Relaxed point defects in SmAu4Al8 (I4/mmm)

Each is one defect in a periodic cell, named by the atoms that it adds and removes. Nearby atoms may have rearranged, and its site needn't be the most stable one. Unless it was free, the lattice is the bulk crystal's, which may come from another functional.

One interstitial H atom (Al8Au4HSm), relaxed in r2SCAN with the lattice free:
14
Lattice="0.1949 0.1949 5.8076 4.1006 -4.6852 -8.7115 4.3627 4.3628 -8.4336" pbc="T T T"
Al 4.394 -1.46 -8.887
Al 6.787 -0.104 -8.478
Al 3.13 -0.002 -5.983
Al 5.741 -0.193 -5.87
Al 4.281 -2.617 -5.646
Al 4.487 2.391 -5.574
Au 2.372 -2.48 -3.818
Al 4.398 1.346 -2.966
Al 1.973 -0.115 -2.743
Au 2.588 2.488 -1.496
Au 2.111 -2.024 -0.914
Sm 0.134 0.034 0.209
Au 2.164 2.064 1.377
H 0.633 0.533 3.841
